Relaxed structures: P42/mcm AgTaF6(102) on P3221 SiO2(10-11)

1 cell of AgTaF6(102) on 2 of SiO2(10-11), with [010] along [1-210]; the film is strained by +0.8% and −1.6% in the plane and +0.3% along its normal. The learned potential PET-MAD placed the film on the substrate, for up to three pairs of terminations. DFT then relaxed up to 6 Å on each side of the interface, with the rest of the substrate held and the rest of the film rigid, and the same atoms of each slab alone.

The interface (12 Ag, 72 F, 72 O, 36 Si and 12 Ta atoms), relaxed in r2SCAN+rVV10:
204
Lattice="4.874 0 0 0 13.6808 0 0 0 56" pbc="T T F"
O 4.256 2.595 7.477
O 1.819 9.435 7.477
Si 3.633 3.105 8.77
Si 1.196 9.945 8.77
O 3.651 4.836 8.969
O 1.214 11.677 8.969
O 2.072 2.795 9.157
O 4.509 9.635 9.157
Si 3.029 5.871 9.932
Si 0.592 12.712 9.932
O 1.151 0.482 10.028
O 3.588 7.322 10.028
Si 1.095 2.146 10.219
O 4.458 2.668 10.166
Si 3.532 8.986 10.219
O 2.021 9.509 10.166
O 1.733 5.514 10.775
O 4.17 12.354 10.775
O 1.631 2.411 11.726
O 4.068 9.251 11.726
Si 1.123 5.906 12.249
Si 3.56 12.747 12.249
O 4.487 5.304 12.344
O 2.05 12.145 12.344
O 3.544 0.659 12.352
O 1.107 7.499 12.352
Si 2.595 1.862 12.878
Si 0.158 8.702 12.878
O 3.544 3.045 13.423
O 2.075 5.252 13.364
O 1.107 9.886 13.423
O 4.512 12.092 13.364
Si 3.569 4.657 13.55
Si 1.132 11.497 13.55
O 1.675 1.264 14.06
O 4.112 8.105 14.06
O 4.112 5.041 15.018
O 1.675 11.881 15.018
Si 1.132 1.648 15.528
Si 3.569 8.488 15.528
O 4.529 1.033 15.723
O 1.107 3.26 15.655
O 2.092 7.874 15.723
O 3.544 10.1 15.655
Si 0.173 4.455 16.2
Si 2.61 11.295 16.2
O 2.092 1.036 16.676
O 1.107 5.65 16.745
O 4.529 7.876 16.676
O 3.544 12.49 16.745
Si 3.569 0.421 16.871
Si 1.132 7.262 16.871
O 4.112 3.869 17.381
O 1.675 10.709 17.381
O 4.112 0.805 18.34
O 1.675 7.645 18.34
Si 3.569 4.253 18.849
Si 1.132 11.093 18.849
O 2.092 3.638 19.044
O 3.544 5.864 18.976
O 4.529 10.478 19.044
O 1.107 12.705 18.976
Si 0.173 0.219 19.521
Si 2.61 7.059 19.521
O 4.529 3.641 19.998
O 2.092 10.481 19.998
O 1.107 1.414 20.066
O 3.544 8.255 20.066
Si 1.132 3.026 20.193
Si 3.569 9.866 20.193
O 1.675 6.474 20.703
O 4.112 13.314 20.703
O 1.675 3.41 21.661
O 4.112 10.25 21.661
Si 1.146 6.831 22.185
Si 3.567 13.669 22.179
O 3.509 1.597 22.323
O 1.079 8.44 22.32
O 4.561 6.179 22.395
O 2.102 13.024 22.377
Si 2.579 2.801 22.854
Si 0.143 9.639 22.853
O 2.123 6.229 23.327
O 4.536 13.058 23.322
O 3.525 3.976 23.425
O 1.084 10.817 23.425
Si 3.586 5.586 23.538
Si 1.133 12.43 23.526
O 1.578 2.243 23.985
O 4.026 9.073 23.99
O 4.127 5.955 25.018
O 1.67 12.812 24.999
Si 1.033 2.513 25.477
Si 3.461 9.332 25.475
O 4.421 1.899 25.599
O 2.006 8.64 25.58
O 1.026 4.113 25.753
O 3.375 10.924 25.75
Si 0.13 5.355 26.235
Si 2.552 12.218 26.216
O 1.983 1.773 26.539
O 4.449 8.674 26.561
Si 3.503 1.296 26.789
Si 1.073 8.144 26.814
O 3.552 13.352 26.763
O 1.046 6.516 26.874
F 4.019 4.865 27.374
F 1.548 11.818 27.379
O 3.998 1.837 28.217
O 1.678 8.717 28.18
F 3.809 10.409 28.913
F 1.865 3.483 29.04
F 3.861 7.622 29.257
F 1.956 0.715 29.411
Ta 2.704 9.1 29.743
Ta 3.061 2.251 29.848
Ag 0.428 12.64 29.833
Ag 0.417 5.824 29.874
F 4.206 3.719 30.256
F 1.538 10.52 30.26
F 4.283 1.118 30.822
F 1.577 7.903 30.76
F 3.771 9.229 31.327
F 2.042 2.344 31.465
F 1.966 5.112 31.535
F 3.761 11.966 31.515
F 4.207 6.391 32.24
F 1.489 13.149 32.25
F 3.851 3.789 32.914
F 1.953 10.557 32.938
Ag 0.381 8.81 33.108
Ag 0.445 1.958 33.159
Ta 2.873 5.394 33.193
Ta 2.865 12.207 33.186
F 3.818 0.144 33.474
F 1.894 6.994 33.492
F 1.537 4.416 34.13
F 4.223 11.259 34.13
F 3.838 5.627 34.814
F 1.921 12.468 34.815
F 1.925 1.505 34.943
F 3.832 8.348 34.943
F 4.222 2.728 35.63
F 1.534 9.566 35.63
F 3.863 0.152 36.251
F 1.896 6.992 36.253
Ta 2.881 1.747 36.576
Ag 0.45 5.166 36.58
Ta 2.877 8.588 36.576
Ag 0.434 12.009 36.581
F 1.902 3.343 36.895
F 3.855 10.185 36.893
F 1.537 0.773 37.525
F 4.223 7.616 37.525
F 3.838 1.984 38.209
F 1.921 8.825 38.209
F 3.832 4.705 38.337
F 1.925 11.543 38.338
F 1.534 5.923 39.025
F 4.222 12.766 39.024
F 1.896 3.349 39.648
F 3.863 10.19 39.645
Ag 0.45 1.523 39.974
Ta 2.877 4.945 39.971
Ag 0.434 8.366 39.975
Ta 2.881 11.785 39.971
F 3.855 6.542 40.288
F 1.902 13.381 40.29
F 4.223 3.973 40.92
F 1.537 10.811 40.92
F 1.921 5.182 41.604
F 3.838 12.022 41.603
F 3.832 1.062 41.732
F 1.925 7.901 41.733
F 1.534 2.28 42.42
F 4.222 9.123 42.419
F 3.869 6.536 43.085
F 1.881 13.374 43.084
Ta 2.868 1.298 43.35
Ta 2.887 8.143 43.352
Ag 0.511 4.713 43.522
Ag 0.363 11.543 43.51
F 3.85 2.897 43.66
F 1.919 9.752 43.658
F 4.21 0.281 44.276
F 1.54 7.137 44.279
F 1.976 1.57 45.019
F 3.778 8.411 45.021
F 2.083 4.38 45.239
F 3.712 11.213 45.264
F 4.272 5.617 45.968
F 1.537 12.471 46.008
F 4.179 2.991 46.399
F 1.597 9.837 46.394
Ag 0.301 0.857 46.565
Ag 0.562 7.716 46.586
Ta 3.038 4.449 46.911
Ta 2.751 11.271 46.934
F 1.966 5.981 47.363
F 3.842 12.783 47.406
F 1.839 3.185 47.631
F 3.937 9.98 47.633
F 3.998 4.713 48.491
F 1.791 11.51 48.517

The strained slab of P42/mcm AgTaF6(102) alone (12 Ag, 72 F and 12 Ta atoms), relaxed in r2SCAN+rVV10:
96
Lattice="4.874 0 0 0 13.6808 0 0 0 34.56" pbc="T T F"
F 2.074 9.021 7.006
F 4.053 2.001 7.156
F 1.83 3.399 8.038
F 4.104 10.576 8.009
F 4.156 7.772 8.098
F 2.124 0.635 8.351
Ta 2.969 9.186 8.632
Ta 3.116 2.23 8.754
Ag 0.354 5.892 9.046
Ag 0.564 12.62 8.983
F 4.173 3.763 9.223
F 1.739 10.52 9.231
F 1.829 7.864 9.454
F 4.444 1.144 9.669
F 3.925 9.23 10.307
F 2.214 2.267 10.456
F 1.978 5.103 10.605
F 3.769 12.035 10.592
F 4.214 6.438 11.318
F 1.489 13.222 11.337
F 3.885 3.832 11.978
F 1.964 10.627 11.966
Ag 0.524 1.996 12.087
Ag 0.395 8.879 12.193
Ta 2.88 5.419 12.258
Ta 2.876 12.274 12.258
F 3.833 0.213 12.524
F 1.901 7.035 12.501
F 1.534 4.463 13.198
F 4.219 11.307 13.198
F 3.834 5.674 13.882
F 1.917 12.515 13.883
F 1.921 1.553 14.011
F 3.828 8.395 14.011
F 4.218 2.775 14.698
F 1.53 9.613 14.699
F 3.86 0.2 15.319
F 1.893 7.04 15.321
Ta 2.878 1.794 15.645
Ag 0.447 5.213 15.648
Ta 2.873 8.636 15.645
Ag 0.43 12.057 15.649
F 1.899 3.391 15.964
F 3.852 10.233 15.961
F 1.534 0.82 16.593
F 4.219 7.664 16.593
F 3.834 2.032 17.277
F 1.917 8.873 17.278
F 3.828 4.752 17.406
F 1.921 11.591 17.406
F 1.53 5.97 18.093
F 4.218 12.813 18.093
F 1.893 3.397 18.716
F 3.86 10.238 18.714
Ag 0.447 1.57 19.043
Ta 2.873 4.993 19.039
Ag 0.43 8.414 19.044
Ta 2.878 11.832 19.039
F 3.852 6.59 19.356
F 1.899 13.429 19.358
F 4.219 4.021 19.988
F 1.534 10.858 19.988
F 1.917 5.23 20.673
F 3.834 12.07 20.672
F 3.828 1.109 20.8
F 1.921 7.948 20.801
F 1.53 2.327 21.488
F 4.218 9.17 21.487
F 3.866 6.583 22.153
F 1.877 13.422 22.152
Ta 2.864 1.346 22.419
Ta 2.884 8.19 22.42
Ag 0.508 4.76 22.59
Ag 0.359 11.591 22.579
F 3.846 2.944 22.728
F 1.916 9.799 22.727
F 4.206 0.328 23.344
F 1.536 7.185 23.348
F 1.973 1.618 24.088
F 3.775 8.458 24.089
F 2.08 4.427 24.308
F 3.709 11.26 24.332
F 4.268 5.665 25.036
F 1.534 12.518 25.076
F 4.176 3.039 25.468
F 1.593 9.885 25.462
Ag 0.297 0.904 25.633
Ag 0.559 7.764 25.654
Ta 3.035 4.496 25.98
Ta 2.748 11.318 26.002
F 1.963 6.029 26.431
F 3.838 12.831 26.474
F 1.835 3.232 26.699
F 3.933 10.027 26.701
F 3.994 4.761 27.559
F 1.788 11.557 27.586

The interface (12 Ag, 72 F, 72 O, 36 Si and 12 Ta atoms), relaxed in r2SCAN+rVV10:
204
Lattice="4.874 0 0 0 13.6808 0 0 0 53.76" pbc="T T F"
O 3.217 0.142 6.89
O 0.78 6.982 6.89
O 3.18 5.485 7.037
O 0.743 12.325 7.037
Si 2.142 6.693 7.5
Si 4.579 13.533 7.5
O 1.702 3.316 7.622
O 4.139 10.157 7.622
Si 2.88 4.304 8.08
Si 0.443 11.144 8.08
O 0.51 1.047 8.235
O 2.947 7.887 8.235
Si 0.67 2.579 8.628
O 4.133 3.442 8.644
Si 3.107 9.419 8.628
O 1.696 10.282 8.644
O 1.983 5.482 9.079
O 4.42 12.323 9.079
O 1.455 2.608 10.077
O 3.892 9.449 10.077
O 3.413 0.697 10.448
O 0.976 7.538 10.448
Si 1.172 5.924 10.469
Si 3.609 12.764 10.469
O 4.59 5.261 10.67
O 2.153 12.101 10.67
Si 2.519 1.904 11.087
Si 0.082 8.745 11.087
O 2.13 5.372 11.645
O 4.567 12.213 11.645
O 3.544 3.045 11.666
O 1.107 9.886 11.666
Si 3.569 4.657 11.793
Si 1.132 11.497 11.793
O 1.675 1.264 12.303
O 4.112 8.105 12.303
O 4.112 5.041 13.261
O 1.675 11.881 13.261
Si 1.132 1.648 13.771
Si 3.569 8.488 13.771
O 1.107 3.26 13.897
O 3.544 10.1 13.897
O 4.529 1.033 13.966
O 2.092 7.874 13.966
Si 0.173 4.455 14.443
Si 2.61 11.295 14.443
O 2.092 1.036 14.919
O 4.529 7.876 14.919
O 1.107 5.65 14.987
O 3.544 12.49 14.987
Si 3.569 0.421 15.114
Si 1.132 7.262 15.114
O 4.112 3.869 15.624
O 1.675 10.709 15.624
O 4.112 0.805 16.582
O 1.675 7.645 16.582
Si 3.569 4.253 17.092
Si 1.132 11.093 17.092
O 3.544 5.864 17.219
O 1.107 12.705 17.219
O 2.092 3.638 17.287
O 4.529 10.478 17.287
Si 0.173 0.219 17.764
Si 2.61 7.059 17.764
O 4.529 3.641 18.241
O 2.092 10.481 18.241
O 1.107 1.414 18.309
O 3.544 8.255 18.309
Si 1.132 3.026 18.436
Si 3.569 9.866 18.436
O 1.675 6.474 18.946
O 4.112 13.314 18.946
O 1.675 3.41 19.904
O 4.112 10.25 19.904
Si 3.592 0.039 20.42
Si 1.17 6.874 20.426
O 3.585 1.656 20.512
O 1.16 8.495 20.499
O 4.573 6.271 20.669
O 2.118 13.122 20.67
Si 2.645 2.845 21.064
Si 0.217 9.676 21.053
O 3.563 4.042 21.623
O 2.142 6.296 21.575
O 1.128 10.879 21.612
O 4.553 13.121 21.569
Si 3.603 5.654 21.811
Si 1.143 12.49 21.797
O 1.729 2.223 22.248
O 4.195 9.046 22.25
O 4.102 6.006 23.297
O 1.609 12.823 23.303
Si 1.18 2.688 23.688
Si 3.636 9.504 23.683
O 3.563 11.107 23.741
O 1.152 4.286 23.759
O 4.6 2.017 23.924
O 2.204 8.792 23.919
Si 0.137 5.35 24.497
Si 2.56 12.192 24.471
O 2.128 2.048 24.84
Si 3.561 1.363 24.925
O 4.629 8.968 24.862
O 3.555 13.451 24.892
O 1.079 6.617 24.987
Si 1.152 8.194 24.953
O 4.202 4.649 25.641
O 1.891 11.53 25.726
F 4.01 1.679 26.49
F 1.733 8.616 26.452
Ag 4.771 11.633 26.526
F 1.604 0.534 27.217
F 4.144 7.542 27.243
Ag 4.385 4.814 27.702
F 2.256 2.994 27.928
F 3.436 10.001 27.898
F 1.873 6.645 28.186
F 3.895 13.375 28.19
Ta 2.89 1.281 28.343
Ta 2.781 8.286 28.304
F 1.261 9.038 29.14
F 4.402 2.105 29.158
F 1.99 1.009 29.928
F 3.959 5.154 29.922
F 3.669 7.968 29.892
F 1.896 11.962 29.921
F 1.775 3.716 30.7
F 4.062 10.533 30.747
F 1.901 6.414 31.056
F 3.903 13.251 31.052
Ta 2.831 11.735 31.531
Ta 2.964 4.908 31.551
Ag 0.522 8.271 31.612
Ag 0.357 1.385 31.674
F 4.069 3.42 31.967
F 1.751 10.235 31.987
F 4.248 6.008 32.474
F 1.562 12.851 32.474
F 1.946 4.799 33.159
F 3.863 11.64 33.158
F 1.95 2.081 33.288
F 3.857 8.92 33.287
F 4.247 0.859 33.974
F 1.559 7.702 33.975
F 3.889 3.434 34.595
F 1.922 10.275 34.597
Ta 2.906 1.84 34.921
Ag 0.459 5.258 34.925
Ta 2.902 8.679 34.921
Ag 0.475 12.101 34.924
F 1.927 0.243 35.24
F 3.88 7.082 35.238
F 1.562 2.813 35.869
F 4.248 9.651 35.869
F 3.863 1.602 36.553
F 1.946 8.442 36.554
F 1.95 5.724 36.682
F 3.857 12.562 36.682
F 4.247 4.501 37.369
F 1.559 11.345 37.37
F 1.922 0.237 37.992
F 3.889 7.077 37.99
Ag 0.475 2.063 38.319
Ta 2.906 5.482 38.316
Ag 0.459 8.901 38.32
Ta 2.902 12.322 38.315
F 1.927 3.886 38.635
F 3.88 10.725 38.632
F 1.562 6.456 39.264
F 4.248 13.294 39.264
F 3.863 5.245 39.948
F 1.946 12.085 39.949
F 3.857 2.525 40.077
F 1.95 9.367 40.077
F 1.559 1.306 40.764
F 4.247 8.144 40.764
F 1.906 3.893 41.428
F 3.894 10.731 41.429
Ta 2.893 2.288 41.695
Ta 2.913 9.125 41.696
Ag 0.388 5.724 41.855
Ag 0.537 12.554 41.867
F 3.875 0.689 42.005
F 1.945 7.515 42.003
F 4.235 3.306 42.621
F 1.565 10.13 42.624
F 2.001 2.016 43.364
F 3.803 8.856 43.365
F 3.737 6.054 43.608
F 2.109 12.887 43.584
F 4.297 11.65 44.312
F 1.562 4.796 44.352
F 4.205 0.595 44.744
F 1.622 7.43 44.739
Ag 0.326 2.73 44.909
Ag 0.587 9.551 44.93
Ta 2.777 5.996 45.278
Ta 3.063 12.818 45.256
F 1.991 11.286 45.707
F 3.867 4.484 45.75
F 1.864 0.401 45.975
F 3.962 7.287 45.978
F 4.023 12.554 46.835
F 1.817 5.757 46.862
